Relaxed structures: P-3m1 BaMg2Bi2(0001) on P-1 In4Sn3O12(001)

4 cells of BaMg2Bi2(0001) on 2 of In4Sn3O12(001), with [1-100] along [110]; the film is strained by −2.2% and −4.5% in the plane and +2.6% along its normal. The learned potential PET-MAD placed the film on the substrate, for up to three pairs of terminations. DFT then relaxed up to 6 Å on each side of the interface, with the rest of the substrate held and the rest of the film rigid, and the same atoms of each slab alone.

The interface (12 Ba, 24 Bi, 32 In, 24 Mg, 96 O and 24 Sn atoms), relaxed in r2SCAN+rVV10:
212
Lattice="5.1666 6.1835 0 -7.1886 6.1835 0 0 0 61.44" pbc="T T F"
O -1.73 5.146 6.692
O -2.741 11.33 6.692
O -5.382 6.696 6.948
O 0.795 6.696 6.948
In -3.459 5.996 7.08
In 2.718 5.996 7.08
O -2.271 2.102 7.493
O -3.282 8.286 7.493
Sn 1.921 2.302 7.868
Sn 0.911 8.485 7.868
O -4.709 4.237 8.019
O 1.469 4.237 8.019
In -0.516 5.463 8.309
In -1.526 11.647 8.309
O 0.368 1.51 8.889
O -0.643 7.693 8.889
O -2.88 6.157 9.162
O 3.297 6.157 9.162
Sn -1.524 1.959 9.407
Sn -2.535 8.143 9.407
O -1.188 3.924 9.761
O -2.199 10.108 9.761
O -4.518 8.646 9.868
O 1.659 8.647 9.868
In -3.836 4.613 10.163
In 2.342 4.613 10.163
O -5.666 5.729 10.378
O 0.511 5.729 10.378
In -5.874 7.653 11.23
In 0.303 7.653 11.23
O -0.84 1.75 11.34
O -1.851 7.933 11.34
Sn -0.62 4.428 11.702
Sn -1.631 10.612 11.702
O -2.617 5.096 11.822
O 3.561 5.096 11.822
O 1.222 3.585 11.868
O 0.211 9.768 11.868
O -4.326 7.721 12.819
O 1.852 7.721 12.819
O -6.664 6.21 12.865
O -0.486 6.21 12.865
Sn -2.494 6.873 12.967
Sn 3.684 6.873 12.967
O -1.253 3.447 13.413
O -2.264 9.631 13.413
In -3.426 3.617 13.477
In 2.752 3.617 13.477
O -3.649 5.559 14.247
O 2.529 5.559 14.247
In -5.51 6.755 14.559
In 0.668 6.755 14.559
O 1.407 2.712 14.824
O 0.396 8.895 14.824
O -0.872 1.214 14.894
O -1.883 7.397 14.894
Sn -0.503 3.192 15.334
Sn -1.514 9.376 15.334
O -0.277 5.202 15.712
O -1.288 11.385 15.712
O -2.438 3.563 15.958
O -3.449 9.746 15.958
In -2.633 5.768 16.147
In 3.544 5.768 16.147
O -4.476 7.008 16.467
O 1.701 7.008 16.467
O 0.315 2.927 17.219
O -0.696 9.111 17.219
Sn -4.785 8.856 17.273
Sn 1.392 8.856 17.273
In -5.759 5.586 17.755
In 0.419 5.586 17.755
O -3.869 4.69 17.932
O 2.308 4.69 17.932
O -1.661 6.209 17.936
O 4.517 6.209 17.936
O -2.318 2.848 18.833
O -5.538 7.512 18.829
O 0.64 7.512 18.829
O -3.329 9.031 18.833
In -0.429 1.951 19.01
In -1.44 8.135 19.01
O -0.325 4.611 19.546
Sn -2.413 4.865 19.493
Sn 3.765 4.865 19.493
O -1.336 10.794 19.546
O -2.722 6.713 20.299
O 3.455 6.713 20.299
In -4.565 7.953 20.618
In 1.612 7.953 20.618
O -3.75 3.975 20.807
O 2.428 3.975 20.807
O 0.267 2.336 21.053
O -0.744 8.519 21.053
Sn 0.493 4.346 21.432
Sn -0.518 10.529 21.432
O -1.417 4.826 21.941
O -5.316 6.324 21.872
O 0.862 6.324 21.872
O -2.428 11.009 21.941
In -0.678 0.782 22.206
In -1.689 6.966 22.206
O -3.55 8.162 22.518
O 2.628 8.162 22.518
In -2.761 3.92 23.288
In -3.773 10.104 23.288
O 1.243 4.09 23.352
O 0.232 10.274 23.352
Sn -4.705 6.848 23.798
Sn 1.473 6.848 23.798
O 0.477 1.328 23.9
O -2.873 6 23.946
O 3.305 6 23.946
O -0.534 7.511 23.9
O -1.182 3.947 24.899
O -4.572 8.61 24.939
O 1.614 8.626 24.939
O -2.285 10.146 24.937
Sn 0.63 3.107 25.04
Sn -0.428 9.288 25.043
O -5.402 5.878 25.525
O 0.885 5.91 25.509
In 4.822 6.071 25.477
In -1.308 6.053 25.551
O -1.597 7.988 26.349
O -0.44 1.807 26.389
In -2.391 3.01 26.64
O -2.752 5.104 26.678
In -3.48 9.13 26.673
O 1.382 3.723 26.916
O 0.186 9.801 26.936
O 3.689 5.271 27.108
Sn -4.535 5.585 27.387
Sn 1.632 5.701 27.429
O -4.591 7.581 27.79
O 1.824 7.682 27.84
O -0.328 6.014 27.959
In 0.538 2.227 28.256
In -0.543 8.259 28.26
O -1.41 3.361 28.551
O -2.648 9.318 28.624
O -6.031 5.418 28.777
O -3.443 5.524 29.227
Sn -2.826 11.295 29.195
O 2.288 5.327 29.34
Sn -1.445 5.224 29.487
O -0.703 0.959 29.57
In -3.682 7.807 29.92
In 2.526 8.121 29.884
O -1.567 7.253 29.972
O 0.521 9.034 29.958
O 1.547 2.651 30.061
Mg -4.896 4.743 30.283
Mg 1.667 4.403 30.949
Mg 0.364 1.514 31.145
Mg -0.575 8.149 31.37
Bi -1.302 3.832 32.031
Bi -2.544 10.382 32.049
Bi -4.625 6.514 32.508
Bi 1.8 6.98 32.542
Ba -4.069 3.779 34.509
Ba -0.474 0.67 34.655
Ba -3.247 8.509 34.793
Ba 0.232 5.318 34.864
Bi -1.445 3.246 36.96
Bi 2.936 4.792 36.96
Bi -5.039 6.338 36.96
Bi -0.659 7.884 36.96
Mg 1.214 2.712 37.953
Mg -2.381 5.804 37.953
Mg 2 7.35 37.953
Mg -1.594 10.442 37.953
Mg -1.447 3.27 39.926
Mg 2.934 4.816 39.926
Mg -5.041 6.362 39.926
Mg -0.66 7.907 39.926
Bi 1.212 2.735 40.919
Bi -2.382 5.827 40.919
Bi 1.998 7.373 40.919
Bi -1.596 10.465 40.919
Ba -0.51 0.672 43.171
Ba -4.104 3.763 43.171
Ba 0.277 5.309 43.171
Ba -3.318 8.401 43.171
Bi -1.445 3.246 45.42
Bi 2.936 4.792 45.42
Bi -5.039 6.338 45.42
Bi -0.659 7.884 45.42
Mg 1.214 2.712 46.413
Mg -2.381 5.804 46.413
Mg 2 7.35 46.413
Mg -1.594 10.442 46.413
Mg -1.447 3.27 48.386
Mg 2.934 4.816 48.386
Mg -5.041 6.362 48.386
Mg -0.66 7.907 48.386
Bi 1.212 2.735 49.379
Bi -2.382 5.827 49.379
Bi 1.998 7.373 49.379
Bi -1.596 10.465 49.379
Ba -0.512 0.654 51.645
Ba -4.107 3.746 51.645
Ba 0.274 5.292 51.645
Ba -3.321 8.384 51.645
Bi -1.447 3.226 53.995
Bi 2.934 4.772 53.995
Bi -5.041 6.318 53.995
Bi -0.66 7.864 53.995
Mg 1.213 2.685 54.667
Mg -2.381 5.777 54.667
Mg 1.999 7.323 54.667
Mg -1.595 10.415 54.667

The strained slab of P-3m1 BaMg2Bi2(0001) alone (12 Ba, 24 Bi and 24 Mg atoms), relaxed in r2SCAN+rVV10:
60
Lattice="5.1666 6.1835 0 -7.1886 6.1835 0 0 0 36" pbc="T T F"
Mg -1.409 3.449 6.502
Mg 2.976 4.993 6.502
Mg -5 6.539 6.501
Mg -0.622 8.086 6.501
Bi 1.252 2.907 7.172
Bi -2.343 6.001 7.184
Bi 2.038 7.544 7.174
Bi -1.555 10.637 7.178
Ba -0.469 0.84 9.525
Ba -4.065 3.927 9.53
Ba 0.315 5.476 9.526
Ba -3.282 8.568 9.529
Bi -1.407 3.394 11.793
Bi 2.974 4.94 11.793
Bi -5.001 6.486 11.793
Bi -0.62 8.031 11.793
Mg 1.252 2.86 12.785
Mg -2.342 5.952 12.785
Mg 2.038 7.498 12.785
Mg -1.556 10.59 12.785
Mg -1.408 3.418 14.758
Mg 2.972 4.964 14.758
Mg -5.003 6.509 14.758
Mg -0.622 8.055 14.758
Bi 1.251 2.883 15.751
Bi -2.344 5.975 15.751
Bi 2.037 7.521 15.751
Bi -1.558 10.613 15.751
Ba -0.471 0.82 18.003
Ba -4.066 3.911 18.003
Ba 0.315 5.457 18.003
Ba -3.28 8.549 18.003
Bi -1.407 3.394 20.253
Bi 2.974 4.94 20.253
Bi -5.001 6.486 20.253
Bi -0.62 8.031 20.253
Mg 1.252 2.86 21.245
Mg -2.342 5.952 21.245
Mg 2.038 7.498 21.245
Mg -1.556 10.59 21.245
Mg -1.408 3.418 23.218
Mg 2.972 4.964 23.218
Mg -5.003 6.509 23.218
Mg -0.622 8.055 23.218
Bi 1.251 2.883 24.211
Bi -2.344 5.975 24.211
Bi 2.037 7.521 24.211
Bi -1.558 10.613 24.211
Ba -0.474 0.802 26.478
Ba -4.069 3.894 26.478
Ba 0.312 5.44 26.478
Ba -3.282 8.532 26.478
Bi -1.408 3.374 28.827
Bi 2.972 4.92 28.827
Bi -5.003 6.466 28.827
Bi -0.622 8.012 28.827
Mg 1.251 2.833 29.499
Mg -2.343 5.925 29.499
Mg 2.037 7.471 29.499
Mg -1.557 10.563 29.499

The interface (12 Ba, 24 Bi, 32 In, 24 Mg, 96 O and 24 Sn atoms), relaxed in r2SCAN+rVV10:
212
Lattice="5.1666 6.1835 0 -7.1886 6.1835 0 0 0 61.44" pbc="T T F"
O -6.968 6.441 6.656
O -0.79 6.442 6.656
O -4.301 7.819 6.788
O 1.877 7.819 6.788
Sn -2.446 7.242 7.191
Sn 3.732 7.242 7.191
O -1.175 3.173 7.388
O -2.186 9.357 7.388
In -3.239 3.551 7.695
In 2.939 3.552 7.695
O -3.585 5.561 7.997
O 2.593 5.561 7.997
In -5.605 6.718 8.231
In 0.573 6.718 8.231
O 1.408 2.676 8.789
O 0.397 8.859 8.789
O -0.877 1.22 9.159
O -1.887 7.404 9.159
Sn -0.455 3.22 9.32
Sn -1.466 9.403 9.32
O -0.201 5.202 9.557
O -1.212 11.386 9.557
O -2.459 3.621 9.878
O -3.47 9.805 9.878
In -2.764 5.779 10.138
In 3.414 5.779 10.138
O -4.552 6.997 10.326
O 1.626 6.997 10.326
O 0.324 3.021 11.209
Sn -4.796 8.829 11.197
Sn 1.382 8.829 11.197
O -0.687 9.204 11.209
In -5.782 5.579 11.638
In 0.395 5.579 11.638
O -3.869 4.69 11.851
O 2.308 4.69 11.851
O -1.661 6.209 11.855
O 4.517 6.209 11.855
O -5.538 7.512 12.748
O 0.64 7.512 12.748
O -2.318 2.848 12.752
O -3.329 9.031 12.752
In -0.429 1.951 12.929
In -1.44 8.135 12.929
Sn -2.413 4.865 13.411
Sn 3.765 4.865 13.411
O -0.325 4.611 13.465
O -1.336 10.794 13.465
O -2.722 6.713 14.218
O 3.455 6.713 14.218
In -4.565 7.953 14.537
In 1.612 7.953 14.537
O -3.75 3.975 14.726
O 2.428 3.975 14.726
O 0.267 2.336 14.972
O -0.744 8.519 14.972
Sn 0.493 4.346 15.351
Sn -0.518 10.529 15.351
O -5.316 6.324 15.791
O 0.862 6.324 15.791
O -1.417 4.826 15.86
O -2.428 11.009 15.86
In -0.678 0.782 16.125
In -1.689 6.966 16.125
O -3.55 8.162 16.437
O 2.628 8.162 16.437
In -2.761 3.92 17.207
In -3.773 10.104 17.207
O 1.243 4.09 17.271
O 0.232 10.274 17.271
Sn -4.705 6.848 17.717
Sn 1.473 6.848 17.717
O 0.477 1.328 17.819
O -0.534 7.511 17.819
O -2.873 6 17.865
O 3.305 6 17.865
O -1.232 3.953 18.816
O -2.243 10.136 18.816
O -4.581 8.625 18.862
O 1.596 8.625 18.862
Sn 0.6 3.104 18.964
Sn -0.411 9.287 18.964
O -5.347 5.862 19.41
O 0.83 5.862 19.41
In -1.343 6.032 19.474
In 4.834 6.032 19.474
O -0.555 1.79 20.244
O -1.566 7.974 20.244
In -2.416 2.986 20.556
In -3.427 9.17 20.556
O -2.688 5.126 20.821
O 3.49 5.126 20.821
O 1.211 3.628 20.89
O 0.2 9.812 20.89
Sn -4.597 5.607 21.331
Sn 1.58 5.607 21.331
O -4.371 7.616 21.709
O 1.806 7.616 21.709
O -6.532 5.978 21.955
O -0.355 5.978 21.955
In 0.461 1.999 22.144
In -0.55 8.183 22.144
O -1.382 3.239 22.464
O -2.393 9.423 22.464
O -3.78 5.342 23.216
O 2.398 5.342 23.216
Sn -1.692 5.087 23.27
Sn -2.703 11.271 23.27
In -3.676 8.001 23.752
In 2.502 8.001 23.752
O -0.776 0.921 23.929
O 1.433 2.44 23.933
O -1.787 7.104 23.929
O 0.422 8.623 23.933
O -2.442 3.724 24.826
O -0.254 5.254 24.816
O -3.43 9.925 24.805
O -1.214 11.428 24.828
In -4.504 4.359 25.006
In 1.65 4.357 25.005
Sn -0.36 7.29 25.435
Sn 0.708 1.095 25.491
O -4.384 7.027 25.493
O 1.662 7.047 25.651
O 0.365 2.935 26.311
O -0.521 9.107 26.398
In -1.514 4.117 26.65
O 4.46 6.389 26.635
In -2.454 10.416 26.6
O -1.506 6.432 26.936
O 2.4 4.72 26.997
O -3.747 4.834 27
Sn 2.628 6.738 27.44
Sn -3.559 6.803 27.363
O -3.298 8.776 27.717
O -2.613 2.564 27.847
O -5.503 7.155 27.853
In 1.46 3.223 28.204
In 0.519 9.56 28.283
O -0.608 4.233 28.543
O -1.578 10.577 28.592
O 1.209 6.448 28.834
O 3.729 6.799 29.245
In -0.768 6.209 29.291
O -2.898 6.759 29.352
In -6.606 6.339 29.454
O -0.658 8.327 29.657
Sn -2.615 9.038 29.654
O 0.568 2.281 29.922
Sn -1.539 2.782 29.899
O 2.753 3.87 29.925
O -3.959 4.13 30.102
Mg 2.411 5.782 30.253
Mg -3.686 5.833 30.904
Mg 0.167 9.187 31.283
Mg 1.688 2.888 31.375
Bi -0.108 5.219 32.242
Bi -6.434 5.685 32.264
Bi -2.869 8.243 32.49
Bi 2.041 7.394 32.608
Ba 3.324 4.814 34.58
Ba -1.067 3.071 34.793
Ba -4.561 6.34 34.874
Ba -0.353 7.854 34.922
Bi -0.126 0.661 37.05
Bi -3.72 3.752 37.05
Bi 0.66 5.298 37.05
Bi -2.934 8.39 37.05
Mg 1.596 2.74 38.042
Mg -1.998 5.832 38.042
Mg 2.382 7.378 38.042
Mg -1.212 10.47 38.042
Mg -0.124 0.637 40.015
Mg -3.719 3.729 40.015
Mg 0.662 5.275 40.015
Mg -2.932 8.366 40.015
Bi 1.597 2.717 41.008
Bi -1.997 5.809 41.008
Bi 2.383 7.355 41.008
Bi -1.211 10.446 41.008
Ba -1.061 3.235 43.26
Ba 3.319 4.781 43.26
Ba -4.656 6.327 43.26
Ba -0.275 7.873 43.26
Bi -0.126 0.661 45.51
Bi -3.72 3.752 45.51
Bi 0.66 5.298 45.51
Bi -2.934 8.39 45.51
Mg 1.596 2.74 46.502
Mg -1.998 5.832 46.502
Mg 2.382 7.378 46.502
Mg -1.212 10.47 46.502
Mg -0.124 0.637 48.475
Mg -3.719 3.729 48.475
Mg 0.662 5.275 48.475
Mg -2.932 8.366 48.475
Bi 1.597 2.717 49.468
Bi -1.997 5.809 49.468
Bi 2.383 7.355 49.468
Bi -1.211 10.446 49.468
Ba -1.058 3.252 51.735
Ba 3.322 4.798 51.735
Ba -4.653 6.344 51.735
Ba -0.272 7.89 51.735
Bi -0.124 0.681 54.084
Bi -3.719 3.772 54.084
Bi 0.662 5.318 54.084
Bi -2.932 8.41 54.084
Mg 1.597 2.767 54.756
Mg -1.998 5.859 54.756
Mg 2.383 7.405 54.756
Mg -1.211 10.497 54.756

The interface (12 Ba, 24 Bi, 32 In, 24 Mg, 96 O and 24 Sn atoms), relaxed in r2SCAN+rVV10:
212
Lattice="5.1666 6.1835 0 -7.1886 6.1835 0 0 0 64" pbc="T T F"
O -3.081 6.325 7.617
O 3.097 6.325 7.617
Sn -1.984 1.909 8.362
Sn -2.995 8.092 8.362
O -4.879 8.782 8.391
O 1.298 8.782 8.391
O -1.381 3.777 8.512
O -2.392 9.961 8.512
In -3.779 4.721 8.793
In 2.399 4.721 8.793
O -5.621 5.727 9.172
O 0.556 5.727 9.172
O -0.847 1.602 9.997
In -5.889 7.658 9.956
In 0.289 7.658 9.956
O -1.858 7.786 9.997
Sn -0.599 4.452 10.354
Sn -1.61 10.636 10.354
O -2.618 5.099 10.522
O 3.56 5.099 10.522
O 1.194 3.542 10.617
O 0.183 9.726 10.617
O -4.294 7.723 11.474
O 1.884 7.723 11.474
O -6.665 6.222 11.583
O -0.487 6.222 11.583
Sn -2.489 6.831 11.709
Sn 3.688 6.831 11.709
O -1.264 3.483 12.108
O -2.275 9.666 12.108
In -3.429 3.615 12.163
In 2.749 3.615 12.163
O -3.661 5.556 12.957
O 2.516 5.557 12.957
In -5.51 6.755 13.262
In 0.668 6.755 13.262
O 1.407 2.712 13.527
O 0.396 8.895 13.527
O -0.872 1.214 13.597
O -1.883 7.397 13.597
Sn -0.503 3.192 14.037
Sn -1.514 9.376 14.037
O -0.277 5.202 14.415
O -1.288 11.385 14.415
O -2.438 3.563 14.661
O -3.449 9.746 14.661
In -2.633 5.768 14.85
In 3.544 5.768 14.85
O -4.476 7.008 15.17
O 1.701 7.008 15.17
O 0.315 2.927 15.922
O -0.696 9.111 15.922
Sn -4.785 8.856 15.976
Sn 1.392 8.856 15.976
In -5.759 5.586 16.458
In 0.419 5.586 16.458
O -3.869 4.69 16.635
O 2.308 4.69 16.635
O -1.661 6.209 16.639
O 4.517 6.209 16.639
O -2.318 2.848 17.536
O -5.538 7.512 17.532
O 0.64 7.512 17.532
O -3.329 9.031 17.536
In -0.429 1.951 17.713
In -1.44 8.135 17.713
O -0.325 4.611 18.249
Sn -2.413 4.865 18.196
Sn 3.765 4.865 18.196
O -1.336 10.794 18.249
O -2.722 6.713 19.002
O 3.455 6.713 19.002
In -4.565 7.953 19.321
In 1.612 7.953 19.321
O -3.75 3.975 19.51
O 2.428 3.975 19.51
O 0.267 2.336 19.756
O -0.744 8.519 19.756
Sn 0.493 4.346 20.135
Sn -0.518 10.529 20.135
O -1.417 4.826 20.644
O -5.316 6.324 20.575
O 0.862 6.324 20.575
O -2.428 11.009 20.644
In -0.678 0.782 20.909
In -1.689 6.966 20.909
O -3.55 8.162 21.221
O 2.628 8.162 21.221
In -2.761 3.92 21.991
In -3.773 10.104 21.991
O 1.243 4.09 22.055
O 0.232 10.274 22.055
Sn -4.705 6.848 22.501
Sn 1.473 6.848 22.501
O 0.477 1.328 22.603
O -2.873 6 22.649
O 3.305 6 22.649
O -0.534 7.511 22.603
O -1.232 3.953 23.601
O -4.581 8.625 23.646
O 1.596 8.625 23.646
O -2.243 10.136 23.601
Sn 0.6 3.104 23.749
Sn -0.411 9.287 23.749
O -5.347 5.862 24.194
O 0.83 5.862 24.194
In -1.343 6.032 24.258
In 4.834 6.032 24.258
O -0.555 1.79 25.028
O -1.566 7.974 25.028
In -2.416 2.986 25.34
In -3.427 9.17 25.34
O -2.688 5.126 25.605
O 3.49 5.126 25.605
O 1.211 3.628 25.675
O 0.2 9.812 25.675
Sn -4.585 5.62 26.096
Sn 1.591 5.614 26.114
O -4.347 7.618 26.505
O 1.823 7.619 26.524
O -6.514 5.976 26.745
O -0.339 5.976 26.724
In 0.481 2.003 26.882
In -0.524 8.179 26.899
O -1.408 3.243 27.308
O -2.407 9.42 27.288
O 2.417 5.333 28.016
O -3.728 5.37 27.98
Sn -2.711 11.27 28.044
Sn -1.653 5.104 28.058
O -0.771 0.954 28.64
O 1.507 2.488 28.645
In -3.621 8.03 28.577
In 2.514 8.036 28.6
O -1.73 7.139 28.662
O 0.462 8.664 28.698
O -0.17 5.246 29.57
O -1.238 11.467 29.552
In -4.502 4.454 29.713
O -2.469 3.844 29.783
In 1.737 4.387 29.848
O -3.404 10.013 29.786
Sn 0.752 1.15 30.045
Sn -0.281 7.35 30.198
O -4.414 6.966 30.397
O 1.735 6.982 30.464
O 0.564 2.963 31.073
O -0.364 9.277 31.128
In -1.195 4.358 31.43
O -1.586 6.485 31.461
O -0.411 0.516 31.58
In -2.189 10.629 31.602
Mg 2.826 6.845 32.094
Mg -3.322 7.122 32.092
Mg 0.565 1.952 32.832
Mg 0.416 9.327 32.917
Bi 2.725 4.188 33.414
Bi -1.929 2.995 33.852
Bi -5.207 5.795 33.886
Bi -0.799 7.276 34.272
Ba 4.409 6.324 36.096
Ba -3.537 7.948 36.111
Ba 0.137 4.771 36.212
Ba 0.835 9.504 36.401
Bi 1.011 2.273 38.452
Bi -2.584 5.364 38.452
Bi 1.797 6.91 38.452
Bi -1.797 10.002 38.452
Mg -1.648 2.806 39.444
Mg 2.733 4.352 39.444
Mg -5.242 5.898 39.444
Mg -0.862 7.444 39.444
Mg 1.012 2.249 41.418
Mg -2.582 5.341 41.418
Mg 1.799 6.887 41.418
Mg -1.796 9.978 41.418
Bi -1.647 2.783 42.41
Bi 2.734 4.329 42.41
Bi -5.241 5.875 42.41
Bi -0.86 7.421 42.41
Ba 0.075 4.847 44.663
Ba 4.456 6.393 44.663
Ba -3.519 7.939 44.663
Ba 0.862 9.485 44.663
Bi 1.011 2.273 46.912
Bi -2.584 5.364 46.912
Bi 1.797 6.91 46.912
Bi -1.797 10.002 46.912
Mg -1.648 2.806 47.904
Mg 2.733 4.352 47.904
Mg -5.242 5.898 47.904
Mg -0.862 7.444 47.904
Mg 1.012 2.249 49.878
Mg -2.582 5.341 49.878
Mg 1.799 6.887 49.878
Mg -1.796 9.978 49.878
Bi -1.647 2.783 50.87
Bi 2.734 4.329 50.87
Bi -5.241 5.875 50.87
Bi -0.86 7.421 50.87
Ba 0.078 4.864 53.137
Ba 4.459 6.41 53.137
Ba -3.516 7.956 53.137
Ba 0.865 9.502 53.137
Bi 1.012 2.293 55.486
Bi -2.582 5.384 55.486
Bi 1.799 6.93 55.486
Bi -1.796 10.022 55.486
Mg -1.647 2.833 56.159
Mg 2.733 4.379 56.159
Mg -5.241 5.925 56.159
Mg -0.861 7.471 56.159
